Relaxed structures from a DFT study of H2S adsorbed on bare TiC(100)

They can include metastable forms and reference structures, such as a clean host or a free molecule. Learned potentials proposed many of the starting structures, and made any amorphous part.

A slab (C52H2STi52), relaxed in r2SCAN+rVV10 with the first 52 atoms held:
107
Lattice="11.0156 0 0 0 11.0156 0 0 0 24" pbc="T T F"
C 0 0 5
Ti 2.118 0.424 5
C 4.237 0.847 5
Ti 6.355 1.271 5
C 8.473 1.695 5
Ti 10.592 2.118 5
C 1.695 2.542 5
Ti 3.813 2.966 5
C 5.931 3.389 5
Ti 8.05 3.813 5
C 10.168 4.237 5
Ti 1.271 4.66 5
C 3.389 5.084 5
Ti 5.508 5.508 5
C 7.626 5.931 5
Ti 9.745 6.355 5
C 0.847 6.779 5
Ti 2.966 7.203 5
C 5.084 7.626 5
Ti 7.203 8.05 5
C 9.321 8.473 5
Ti 0.424 8.897 5
C 2.542 9.321 5
Ti 4.66 9.745 5
C 6.779 10.168 5
Ti 8.897 10.592 5
Ti 0 0 7.16
C 2.118 0.424 7.16
Ti 4.237 0.847 7.16
C 6.355 1.271 7.16
Ti 8.473 1.695 7.16
C 10.592 2.118 7.16
Ti 1.695 2.542 7.16
C 3.813 2.966 7.16
Ti 5.931 3.389 7.16
C 8.05 3.813 7.16
Ti 10.168 4.237 7.16
C 1.271 4.66 7.16
Ti 3.389 5.084 7.16
C 5.508 5.508 7.16
Ti 7.626 5.931 7.16
C 9.745 6.355 7.16
Ti 0.847 6.779 7.16
C 2.966 7.203 7.16
Ti 5.084 7.626 7.16
C 7.203 8.05 7.16
Ti 9.321 8.473 7.16
C 0.424 8.897 7.16
Ti 2.542 9.321 7.16
C 4.66 9.745 7.16
Ti 6.779 10.168 7.16
C 8.897 10.592 7.16
C -0.001 -0.001 9.322
Ti 2.119 0.423 9.293
C 4.237 0.847 9.321
Ti 6.355 1.271 9.293
C 8.473 1.695 9.32
Ti 10.591 2.12 9.293
C 1.695 2.542 9.32
Ti 3.813 2.966 9.294
C 5.931 3.389 9.32
Ti 8.05 3.812 9.293
C 10.168 4.236 9.32
Ti 1.271 4.66 9.293
C 3.39 5.084 9.32
Ti 5.507 5.508 9.293
C 7.627 5.932 9.322
Ti 9.743 6.363 9.302
C 0.847 6.779 9.323
Ti 2.967 7.203 9.294
C 5.084 7.626 9.32
Ti 7.21 8.051 9.301
C 9.321 8.473 9.323
Ti 0.416 8.896 9.301
C 2.542 9.321 9.32
Ti 4.659 9.744 9.293
C 6.78 10.167 9.322
Ti 8.899 10.584 9.301
Ti 0.004 0.006 11.392
Ti 4.236 0.847 11.398
Ti 8.474 1.693 11.396
Ti 1.695 2.543 11.397
Ti 5.931 3.388 11.397
Ti 10.168 4.238 11.397
Ti 3.39 5.084 11.398
Ti 7.622 5.926 11.393
Ti 0.854 6.774 11.396
Ti 5.086 7.626 11.396
Ti 2.541 9.321 11.397
Ti 6.774 10.171 11.394
C 2.119 0.425 11.504
C 6.354 1.271 11.504
C 10.593 2.119 11.505
C 3.813 2.966 11.504
C 8.048 3.813 11.504
C 1.272 4.66 11.504
C 5.507 5.506 11.504
C 9.745 6.343 11.507
C 2.966 7.201 11.504
C 7.191 8.047 11.508
Ti 9.322 8.473 11.468
C 0.434 8.901 11.507
C 4.66 9.746 11.505
C 8.895 10.604 11.508
S 9.482 8.366 14.189
H 8.214 8.063 14.52
H 9.309 9.658 14.519

A slab (C52H2STi52), relaxed in r2SCAN+rVV10 with the first 52 atoms held:
107
Lattice="11.0156 0 0 0 11.0156 0 0 0 24" pbc="T T F"
C 0 0 5
Ti 2.118 0.424 5
C 4.237 0.847 5
Ti 6.355 1.271 5
C 8.473 1.695 5
Ti 10.592 2.118 5
C 1.695 2.542 5
Ti 3.813 2.966 5
C 5.931 3.389 5
Ti 8.05 3.813 5
C 10.168 4.237 5
Ti 1.271 4.66 5
C 3.389 5.084 5
Ti 5.508 5.508 5
C 7.626 5.931 5
Ti 9.745 6.355 5
C 0.847 6.779 5
Ti 2.966 7.203 5
C 5.084 7.626 5
Ti 7.203 8.05 5
C 9.321 8.473 5
Ti 0.424 8.897 5
C 2.542 9.321 5
Ti 4.66 9.745 5
C 6.779 10.168 5
Ti 8.897 10.592 5
Ti 0 0 7.16
C 2.118 0.424 7.16
Ti 4.237 0.847 7.16
C 6.355 1.271 7.16
Ti 8.473 1.695 7.16
C 10.592 2.118 7.16
Ti 1.695 2.542 7.16
C 3.813 2.966 7.16
Ti 5.931 3.389 7.16
C 8.05 3.813 7.16
Ti 10.168 4.237 7.16
C 1.271 4.66 7.16
Ti 3.389 5.084 7.16
C 5.508 5.508 7.16
Ti 7.626 5.931 7.16
C 9.745 6.355 7.16
Ti 0.847 6.779 7.16
C 2.966 7.203 7.16
Ti 5.084 7.626 7.16
C 7.203 8.05 7.16
Ti 9.321 8.473 7.16
C 0.424 8.897 7.16
Ti 2.542 9.321 7.16
C 4.66 9.745 7.16
Ti 6.779 10.168 7.16
C 8.897 10.592 7.16
C 0 0 9.323
Ti 2.111 0.422 9.301
C 4.237 0.847 9.32
Ti 6.354 1.27 9.293
C 8.474 1.694 9.322
Ti 10.594 2.111 9.301
C 1.694 2.541 9.322
Ti 3.813 2.965 9.293
C 5.931 3.389 9.32
Ti 8.05 3.814 9.293
C 10.168 4.237 9.32
Ti 1.27 4.662 9.293
C 3.389 5.084 9.321
Ti 5.508 5.508 9.294
C 7.626 5.931 9.32
Ti 9.745 6.354 9.294
C 0.847 6.778 9.32
Ti 2.966 7.202 9.293
C 5.085 7.626 9.32
Ti 7.202 8.05 9.293
C 9.322 8.474 9.323
Ti 0.422 8.905 9.301
C 2.541 9.322 9.322
Ti 4.662 9.745 9.293
C 6.778 10.168 9.32
Ti 8.905 10.594 9.301
Ti 4.235 0.847 11.396
Ti 8.468 1.698 11.392
Ti 1.698 2.546 11.394
Ti 5.93 3.389 11.397
Ti 10.168 4.235 11.396
Ti 3.389 5.085 11.398
Ti 7.626 5.931 11.398
Ti 0.847 6.78 11.397
Ti 5.085 7.626 11.397
Ti 9.316 8.467 11.396
Ti 2.548 9.317 11.392
Ti 6.78 10.169 11.397
Ti -0.001 -0.001 11.468
C 2.13 0.426 11.508
C 6.355 1.273 11.504
C 10.589 2.13 11.508
C 3.813 2.967 11.505
C 8.048 3.814 11.504
C 1.272 4.66 11.505
C 5.508 5.508 11.504
C 9.743 6.355 11.504
C 2.967 7.202 11.504
C 7.202 8.049 11.504
C 0.427 8.886 11.507
C 4.66 9.743 11.505
C 8.886 10.591 11.507
S 10.903 10.86 14.188
H 1.175 0.045 14.524
H 10.574 1.108 14.514

A slab (C52H2STi52), relaxed in r2SCAN+rVV10 with the first 52 atoms held:
107
Lattice="11.0156 0 0 0 11.0156 0 0 0 24" pbc="T T F"
C 0 0 5
Ti 2.118 0.424 5
C 4.237 0.847 5
Ti 6.355 1.271 5
C 8.473 1.695 5
Ti 10.592 2.118 5
C 1.695 2.542 5
Ti 3.813 2.966 5
C 5.931 3.389 5
Ti 8.05 3.813 5
C 10.168 4.237 5
Ti 1.271 4.66 5
C 3.389 5.084 5
Ti 5.508 5.508 5
C 7.626 5.931 5
Ti 9.745 6.355 5
C 0.847 6.779 5
Ti 2.966 7.203 5
C 5.084 7.626 5
Ti 7.203 8.05 5
C 9.321 8.473 5
Ti 0.424 8.897 5
C 2.542 9.321 5
Ti 4.66 9.745 5
C 6.779 10.168 5
Ti 8.897 10.592 5
Ti 0 0 7.16
C 2.118 0.424 7.16
Ti 4.237 0.847 7.16
C 6.355 1.271 7.16
Ti 8.473 1.695 7.16
C 10.592 2.118 7.16
Ti 1.695 2.542 7.16
C 3.813 2.966 7.16
Ti 5.931 3.389 7.16
C 8.05 3.813 7.16
Ti 10.168 4.237 7.16
C 1.271 4.66 7.16
Ti 3.389 5.084 7.16
C 5.508 5.508 7.16
Ti 7.626 5.931 7.16
C 9.745 6.355 7.16
Ti 0.847 6.779 7.16
C 2.966 7.203 7.16
Ti 5.084 7.626 7.16
C 7.203 8.05 7.16
Ti 9.321 8.473 7.16
C 0.424 8.897 7.16
Ti 2.542 9.321 7.16
C 4.66 9.745 7.16
Ti 6.779 10.168 7.16
C 8.897 10.592 7.16
C 0 0 9.323
Ti 2.11 0.422 9.301
C 4.237 0.847 9.32
Ti 6.354 1.27 9.294
C 8.475 1.694 9.322
Ti 10.594 2.11 9.301
C 1.694 2.541 9.322
Ti 3.814 2.966 9.293
C 5.931 3.389 9.321
Ti 8.05 3.813 9.293
C 10.168 4.237 9.32
Ti 1.27 4.662 9.293
C 3.389 5.085 9.32
Ti 5.508 5.508 9.294
C 7.626 5.931 9.32
Ti 9.745 6.354 9.293
C 0.847 6.778 9.32
Ti 2.965 7.202 9.293
C 5.085 7.626 9.32
Ti 7.202 8.05 9.293
C 9.322 8.474 9.322
Ti 0.422 8.905 9.301
C 2.541 9.322 9.323
Ti 4.661 9.745 9.294
C 6.778 10.168 9.32
Ti 8.905 10.594 9.301
Ti 4.236 0.847 11.397
Ti 8.469 1.698 11.394
Ti 1.699 2.548 11.393
Ti 5.931 3.389 11.398
Ti 10.169 4.235 11.396
Ti 3.39 5.085 11.397
Ti 7.626 5.93 11.397
Ti 0.847 6.78 11.397
Ti 5.085 7.626 11.398
Ti 9.317 8.468 11.393
Ti 2.548 9.317 11.396
Ti 6.78 10.168 11.396
Ti 0.001 -0.001 11.469
C 2.129 0.427 11.508
C 6.355 1.272 11.505
C 10.59 2.13 11.508
C 3.813 2.967 11.504
C 8.049 3.813 11.505
C 1.272 4.66 11.505
C 5.508 5.508 11.504
C 9.743 6.355 11.504
C 2.967 7.202 11.504
C 7.202 8.048 11.504
C 0.425 8.886 11.507
C 4.66 9.743 11.504
C 8.886 10.589 11.508
S 0.158 10.905 14.19
H 10.986 1.179 14.525
H 9.907 10.588 14.517

A slab (C52H2STi52), relaxed in r2SCAN+rVV10 with the first 52 atoms held:
107
Lattice="11.0156 0 0 0 11.0156 0 0 0 24" pbc="T T F"
C 0 0 5
Ti 2.118 0.424 5
C 4.237 0.847 5
Ti 6.355 1.271 5
C 8.473 1.695 5
Ti 10.592 2.118 5
C 1.695 2.542 5
Ti 3.813 2.966 5
C 5.931 3.389 5
Ti 8.05 3.813 5
C 10.168 4.237 5
Ti 1.271 4.66 5
C 3.389 5.084 5
Ti 5.508 5.508 5
C 7.626 5.931 5
Ti 9.745 6.355 5
C 0.847 6.779 5
Ti 2.966 7.203 5
C 5.084 7.626 5
Ti 7.203 8.05 5
C 9.321 8.473 5
Ti 0.424 8.897 5
C 2.542 9.321 5
Ti 4.66 9.745 5
C 6.779 10.168 5
Ti 8.897 10.592 5
Ti 0 0 7.16
C 2.118 0.424 7.16
Ti 4.237 0.847 7.16
C 6.355 1.271 7.16
Ti 8.473 1.695 7.16
C 10.592 2.118 7.16
Ti 1.695 2.542 7.16
C 3.813 2.966 7.16
Ti 5.931 3.389 7.16
C 8.05 3.813 7.16
Ti 10.168 4.237 7.16
C 1.271 4.66 7.16
Ti 3.389 5.084 7.16
C 5.508 5.508 7.16
Ti 7.626 5.931 7.16
C 9.745 6.355 7.16
Ti 0.847 6.779 7.16
C 2.966 7.203 7.16
Ti 5.084 7.626 7.16
C 7.203 8.05 7.16
Ti 9.321 8.473 7.16
C 0.424 8.897 7.16
Ti 2.542 9.321 7.16
C 4.66 9.745 7.16
Ti 6.779 10.168 7.16
C 8.897 10.592 7.16
C -0.001 0.008 9.323
Ti 2.124 0.417 9.304
C 4.234 0.841 9.324
Ti 6.353 1.271 9.292
C 8.472 1.696 9.317
Ti 10.593 2.128 9.288
C 1.697 2.543 9.32
Ti 3.813 2.966 9.294
C 5.934 3.386 9.316
Ti 8.051 3.813 9.293
C 10.174 4.241 9.325
Ti 1.273 4.667 9.302
C 3.394 5.072 9.311
Ti 5.514 5.501 9.285
C 7.631 5.928 9.317
Ti 9.755 6.354 9.303
C 0.851 6.785 9.345
Ti 2.955 7.209 9.317
C 5.095 7.625 9.311
Ti 7.194 8.046 9.287
C 9.317 8.473 9.322
Ti 0.434 8.891 9.331
C 2.536 9.317 9.345
Ti 4.653 9.742 9.302
C 6.774 10.169 9.318
Ti 8.887 10.599 9.284
Ti 10.998 0.05 11.372
Ti 4.239 0.847 11.404
Ti 8.468 1.698 11.393
Ti 1.701 2.542 11.398
Ti 5.937 3.385 11.397
Ti 10.17 4.238 11.404
Ti 3.413 5.072 11.386
Ti 7.633 5.924 11.395
C 3.052 7.145 11.415
Ti 5.099 7.606 11.385
Ti 9.271 8.473 11.37
Ti 6.773 10.171 11.395
C 2.125 0.424 11.516
C 6.354 1.27 11.499
C 10.592 2.126 11.493
C 3.823 2.955 11.496
C 8.054 3.811 11.497
C 1.281 4.655 11.506
C 5.526 5.495 11.495
C 9.75 6.347 11.516
Ti 0.877 6.747 11.515
C 7.207 8.046 11.487
C 0.361 8.938 11.461
Ti 2.582 9.306 11.515
C 4.666 9.74 11.504
C 8.879 10.606 11.49
H 0.032 9.141 12.513
S 1.939 7.89 13.653
H 0.94 8.56 14.289

A slab (C52H2STi52), relaxed in rev-vdW-DF2 with the first 52 atoms held:
107
Lattice="11.0101 0 0 0 11.0101 0 0 0 23.988" pbc="T T F"
C 0 0 4.997
Ti 2.117 0.424 4.997
C 4.235 0.847 4.997
Ti 6.352 1.27 4.997
C 8.469 1.694 4.997
Ti 10.587 2.117 4.997
C 1.694 2.541 4.997
Ti 3.811 2.965 4.997
C 5.928 3.387 4.997
Ti 8.046 3.811 4.997
C 10.163 4.235 4.997
Ti 1.27 4.658 4.997
C 3.387 5.082 4.997
Ti 5.505 5.505 4.997
C 7.622 5.928 4.997
Ti 9.74 6.352 4.997
C 0.847 6.776 4.997
Ti 2.965 7.199 4.997
C 5.082 7.622 4.997
Ti 7.199 8.046 4.997
C 9.316 8.469 4.997
Ti 0.424 8.893 4.997
C 2.541 9.316 4.997
Ti 4.658 9.74 4.997
C 6.776 10.163 4.997
Ti 8.893 10.587 4.997
Ti 0 0 7.156
C 2.117 0.424 7.156
Ti 4.235 0.847 7.156
C 6.352 1.27 7.156
Ti 8.469 1.694 7.156
C 10.587 2.117 7.156
Ti 1.694 2.541 7.156
C 3.811 2.965 7.156
Ti 5.928 3.387 7.156
C 8.046 3.811 7.156
Ti 10.163 4.235 7.156
C 1.27 4.658 7.156
Ti 3.387 5.082 7.156
C 5.505 5.505 7.156
Ti 7.622 5.928 7.156
C 9.74 6.352 7.156
Ti 0.847 6.776 7.156
C 2.965 7.199 7.156
Ti 5.082 7.622 7.156
C 7.199 8.046 7.156
Ti 9.316 8.469 7.156
C 0.424 8.893 7.156
Ti 2.541 9.316 7.156
C 4.658 9.74 7.156
Ti 6.776 10.163 7.156
C 8.893 10.587 7.156
C -0.001 -0.001 9.315
Ti 2.118 0.423 9.286
C 4.234 0.847 9.314
Ti 6.352 1.27 9.287
C 8.469 1.694 9.313
Ti 10.586 2.119 9.286
C 1.694 2.541 9.313
Ti 3.811 2.964 9.287
C 5.928 3.387 9.313
Ti 8.046 3.81 9.287
C 10.163 4.234 9.313
Ti 1.27 4.658 9.287
C 3.388 5.081 9.313
Ti 5.504 5.505 9.286
C 7.623 5.929 9.314
Ti 9.738 6.359 9.294
C 0.846 6.776 9.316
Ti 2.965 7.2 9.287
C 5.081 7.622 9.313
Ti 7.206 8.047 9.293
C 9.316 8.469 9.315
Ti 0.416 8.891 9.294
C 2.541 9.316 9.313
Ti 4.657 9.739 9.287
C 6.776 10.162 9.315
Ti 8.894 10.579 9.293
Ti 0.004 0.005 11.385
Ti 4.234 0.847 11.389
Ti 8.47 1.692 11.388
Ti 1.694 2.541 11.389
Ti 5.928 3.387 11.389
Ti 10.163 4.235 11.389
Ti 3.388 5.081 11.389
Ti 7.619 5.923 11.384
Ti 0.853 6.771 11.387
Ti 5.083 7.622 11.387
Ti 2.54 9.316 11.389
Ti 6.771 10.166 11.386
C 2.118 0.425 11.504
C 6.351 1.27 11.504
C 10.588 2.117 11.504
C 3.811 2.964 11.504
C 8.044 3.811 11.504
C 1.272 4.658 11.503
C 5.505 5.504 11.504
C 9.741 6.34 11.507
C 2.964 7.197 11.503
C 7.187 8.043 11.507
Ti 9.317 8.469 11.455
C 0.434 8.896 11.507
C 4.658 9.741 11.505
C 8.89 10.598 11.508
S 9.493 8.337 14.165
H 8.235 7.97 14.517
H 9.269 9.622 14.541

A slab (C52H2STi52), relaxed in vdW-DF2 with the first 52 atoms held:
107
Lattice="11.2415 0 0 0 11.2415 0 0 0 24.492" pbc="T T F"
C 0 0 5.103
Ti 2.161 0.433 5.103
C 4.324 0.864 5.103
Ti 6.485 1.297 5.103
C 8.647 1.73 5.103
Ti 10.809 2.161 5.103
C 1.73 2.594 5.103
Ti 3.891 3.027 5.103
C 6.053 3.459 5.103
Ti 8.215 3.891 5.103
C 10.376 4.324 5.103
Ti 1.297 4.755 5.103
C 3.459 5.188 5.103
Ti 5.621 5.621 5.103
C 7.782 6.053 5.103
Ti 9.945 6.485 5.103
C 0.864 6.918 5.103
Ti 3.027 7.351 5.103
C 5.188 7.782 5.103
Ti 7.351 8.215 5.103
C 9.512 8.647 5.103
Ti 0.433 9.079 5.103
C 2.594 9.512 5.103
Ti 4.755 9.945 5.103
C 6.918 10.376 5.103
Ti 9.079 10.809 5.103
Ti 0 0 7.307
C 2.161 0.433 7.307
Ti 4.324 0.864 7.307
C 6.485 1.297 7.307
Ti 8.647 1.73 7.307
C 10.809 2.161 7.307
Ti 1.73 2.594 7.307
C 3.891 3.027 7.307
Ti 6.053 3.459 7.307
C 8.215 3.891 7.307
Ti 10.376 4.324 7.307
C 1.297 4.755 7.307
Ti 3.459 5.188 7.307
C 5.621 5.621 7.307
Ti 7.782 6.053 7.307
C 9.945 6.485 7.307
Ti 0.864 6.918 7.307
C 3.027 7.351 7.307
Ti 5.188 7.782 7.307
C 7.351 8.215 7.307
Ti 9.512 8.647 7.307
C 0.433 9.079 7.307
Ti 2.594 9.512 7.307
C 4.755 9.945 7.307
Ti 6.918 10.376 7.307
C 9.079 10.809 7.307
C -0.001 -0.001 9.513
Ti 2.163 0.432 9.478
C 4.323 0.865 9.511
Ti 6.486 1.297 9.478
C 8.647 1.73 9.511
Ti 10.808 2.163 9.478
C 1.73 2.595 9.511
Ti 3.891 3.026 9.48
C 6.053 3.458 9.511
Ti 8.216 3.89 9.479
C 10.377 4.323 9.511
Ti 1.297 4.755 9.479
C 3.459 5.188 9.511
Ti 5.62 5.621 9.478
C 7.783 6.054 9.513
Ti 9.943 6.495 9.488
C 0.864 6.919 9.514
Ti 3.028 7.351 9.479
C 5.188 7.782 9.511
Ti 7.359 8.217 9.488
C 9.512 8.647 9.515
Ti 0.423 9.078 9.488
C 2.595 9.512 9.511
Ti 4.755 9.944 9.479
C 6.919 10.376 9.513
Ti 9.081 10.8 9.487
Ti 0.005 0.007 11.616
Ti 4.323 0.865 11.621
Ti 8.648 1.727 11.619
Ti 1.73 2.595 11.621
Ti 6.053 3.457 11.621
Ti 10.376 4.325 11.62
Ti 3.46 5.188 11.621
Ti 7.778 6.046 11.616
Ti 0.872 6.913 11.618
Ti 5.19 7.783 11.619
Ti 2.593 9.512 11.62
Ti 6.912 10.38 11.617
C 2.162 0.434 11.732
C 6.484 1.297 11.732
C 10.81 2.162 11.733
C 3.891 3.027 11.732
C 8.213 3.891 11.732
C 1.298 4.756 11.732
C 5.62 5.619 11.732
C 9.945 6.474 11.736
C 3.026 7.349 11.732
C 7.339 8.212 11.736
Ti 9.513 8.647 11.695
C 0.443 9.083 11.736
C 4.756 9.946 11.733
C 9.077 10.821 11.736
S 9.686 8.524 14.543
H 8.426 8.191 14.902
H 9.509 9.814 14.908

A slab (C52H2STi52), relaxed in RPBE with the first 52 atoms held:
107
Lattice="11.1137 0 0 0 11.1137 0 0 0 24.2136" pbc="T T F"
C 0 0 5.045
Ti 2.137 0.428 5.045
C 4.275 0.855 5.045
Ti 6.412 1.282 5.045
C 8.548 1.71 5.045
Ti 10.686 2.137 5.045
C 1.71 2.565 5.045
Ti 3.847 2.992 5.045
C 5.984 3.419 5.045
Ti 8.122 3.847 5.045
C 10.258 4.275 5.045
Ti 1.282 4.702 5.045
C 3.419 5.129 5.045
Ti 5.557 5.557 5.045
C 7.694 5.984 5.045
Ti 9.832 6.412 5.045
C 0.855 6.839 5.045
Ti 2.992 7.267 5.045
C 5.129 7.694 5.045
Ti 7.267 8.122 5.045
C 9.404 8.548 5.045
Ti 0.428 8.976 5.045
C 2.565 9.404 5.045
Ti 4.702 9.832 5.045
C 6.839 10.258 5.045
Ti 8.976 10.686 5.045
Ti 0 0 7.224
C 2.137 0.428 7.224
Ti 4.275 0.855 7.224
C 6.412 1.282 7.224
Ti 8.548 1.71 7.224
C 10.686 2.137 7.224
Ti 1.71 2.565 7.224
C 3.847 2.992 7.224
Ti 5.984 3.419 7.224
C 8.122 3.847 7.224
Ti 10.258 4.275 7.224
C 1.282 4.702 7.224
Ti 3.419 5.129 7.224
C 5.557 5.557 7.224
Ti 7.694 5.984 7.224
C 9.832 6.412 7.224
Ti 0.855 6.839 7.224
C 2.992 7.267 7.224
Ti 5.129 7.694 7.224
C 7.267 8.122 7.224
Ti 9.404 8.548 7.224
C 0.428 8.976 7.224
Ti 2.565 9.404 7.224
C 4.702 9.832 7.224
Ti 6.839 10.258 7.224
C 8.976 10.686 7.224
C -0.001 -0.001 9.402
Ti 2.138 0.427 9.372
C 4.274 0.855 9.401
Ti 6.412 1.283 9.373
C 8.549 1.71 9.4
Ti 10.686 2.138 9.372
C 1.71 2.565 9.401
Ti 3.847 2.992 9.373
C 5.984 3.419 9.401
Ti 8.122 3.846 9.373
C 10.259 4.274 9.4
Ti 1.282 4.702 9.373
C 3.42 5.129 9.401
Ti 5.556 5.557 9.372
C 7.695 5.985 9.402
Ti 9.83 6.419 9.381
C 0.854 6.84 9.403
Ti 2.993 7.267 9.373
C 5.129 7.694 9.4
Ti 7.274 8.123 9.38
C 9.404 8.549 9.409
Ti 0.42 8.975 9.381
C 2.565 9.404 9.4
Ti 4.701 9.831 9.373
C 6.84 10.258 9.402
Ti 8.978 10.679 9.38
Ti 0.004 0.005 11.487
Ti 4.274 0.855 11.492
Ti 8.549 1.709 11.49
Ti 1.71 2.565 11.492
Ti 5.984 3.419 11.492
Ti 10.258 4.275 11.491
Ti 3.42 5.129 11.492
Ti 7.69 5.979 11.487
Ti 0.861 6.835 11.49
Ti 5.13 7.694 11.49
Ti 2.564 9.404 11.491
Ti 6.835 10.262 11.489
C 2.137 0.429 11.616
C 6.41 1.282 11.616
C 10.687 2.137 11.616
C 3.847 2.992 11.616
C 8.12 3.847 11.616
C 1.284 4.702 11.615
C 5.556 5.556 11.616
C 9.832 6.401 11.618
C 2.992 7.265 11.615
C 7.256 8.119 11.618
Ti 9.405 8.548 11.562
C 0.438 8.98 11.618
C 4.702 9.832 11.616
C 8.974 10.697 11.618
S 9.563 8.441 14.475
H 8.29 8.125 14.811
H 9.373 9.739 14.812

A slab (C52H2STi52), relaxed in rev-vdW-DF2 with the first 52 atoms held:
107
Lattice="11.0101 0 0 0 11.0101 0 0 0 23.988" pbc="T T F"
C 0 0 4.997
Ti 2.117 0.424 4.997
C 4.235 0.847 4.997
Ti 6.352 1.27 4.997
C 8.469 1.694 4.997
Ti 10.587 2.117 4.997
C 1.694 2.541 4.997
Ti 3.811 2.965 4.997
C 5.928 3.387 4.997
Ti 8.046 3.811 4.997
C 10.163 4.235 4.997
Ti 1.27 4.658 4.997
C 3.387 5.082 4.997
Ti 5.505 5.505 4.997
C 7.622 5.928 4.997
Ti 9.74 6.352 4.997
C 0.847 6.776 4.997
Ti 2.965 7.199 4.997
C 5.082 7.622 4.997
Ti 7.199 8.046 4.997
C 9.316 8.469 4.997
Ti 0.424 8.893 4.997
C 2.541 9.316 4.997
Ti 4.658 9.74 4.997
C 6.776 10.163 4.997
Ti 8.893 10.587 4.997
Ti 0 0 7.156
C 2.117 0.424 7.156
Ti 4.235 0.847 7.156
C 6.352 1.27 7.156
Ti 8.469 1.694 7.156
C 10.587 2.117 7.156
Ti 1.694 2.541 7.156
C 3.811 2.965 7.156
Ti 5.928 3.387 7.156
C 8.046 3.811 7.156
Ti 10.163 4.235 7.156
C 1.27 4.658 7.156
Ti 3.387 5.082 7.156
C 5.505 5.505 7.156
Ti 7.622 5.928 7.156
C 9.74 6.352 7.156
Ti 0.847 6.776 7.156
C 2.965 7.199 7.156
Ti 5.082 7.622 7.156
C 7.199 8.046 7.156
Ti 9.316 8.469 7.156
C 0.424 8.893 7.156
Ti 2.541 9.316 7.156
C 4.658 9.74 7.156
Ti 6.776 10.163 7.156
C 8.893 10.587 7.156
Ti 2.121 0.43 9.286
C 4.231 0.85 9.312
Ti 6.346 1.274 9.288
C 8.468 1.693 9.323
Ti 10.587 2.124 9.286
C 1.692 2.542 9.314
Ti 3.812 2.967 9.285
C 5.924 3.39 9.31
Ti 8.041 3.82 9.28
C 10.161 4.235 9.312
Ti 1.273 4.651 9.281
C 3.387 5.081 9.311
Ti 5.503 5.503 9.285
C 7.619 5.927 9.312
Ti 9.738 6.341 9.281
C 0.847 6.774 9.319
Ti 2.97 7.194 9.284
C 5.081 7.622 9.313
Ti 7.189 8.041 9.285
C 9.316 8.472 9.333
Ti 0.429 8.893 9.303
C 2.541 9.316 9.321
Ti 4.657 9.74 9.277
C 6.775 10.165 9.327
Ti 8.903 10.587 9.301
C 11.007 11.008 9.333
Ti 0.034 0.054 11.419
Ti 4.23 0.859 11.388
Ti 8.444 1.76 11.37
Ti 1.699 2.55 11.389
Ti 5.918 3.394 11.388
Ti 10.16 4.237 11.386
Ti 3.39 5.08 11.388
Ti 7.611 5.924 11.388
Ti 0.858 6.73 11.371
Ti 5.075 7.615 11.388
Ti 9.277 8.409 11.373
Ti 2.581 9.321 11.372
Ti 6.716 10.162 11.383
C 2.122 0.436 11.5
C 6.335 1.284 11.493
C 10.585 2.139 11.509
C 3.808 2.97 11.5
C 8.035 3.819 11.5
C 1.27 4.659 11.496
C 5.5 5.504 11.499
C 9.728 6.343 11.503
C 2.974 7.191 11.496
C 7.187 8.04 11.505
C 0.439 8.879 11.531
C 4.653 9.742 11.504
C 8.859 10.595 11.576
H 0.62 8.722 12.633
S 9.374 10.591 13.295
H 9.388 9.22 13.626
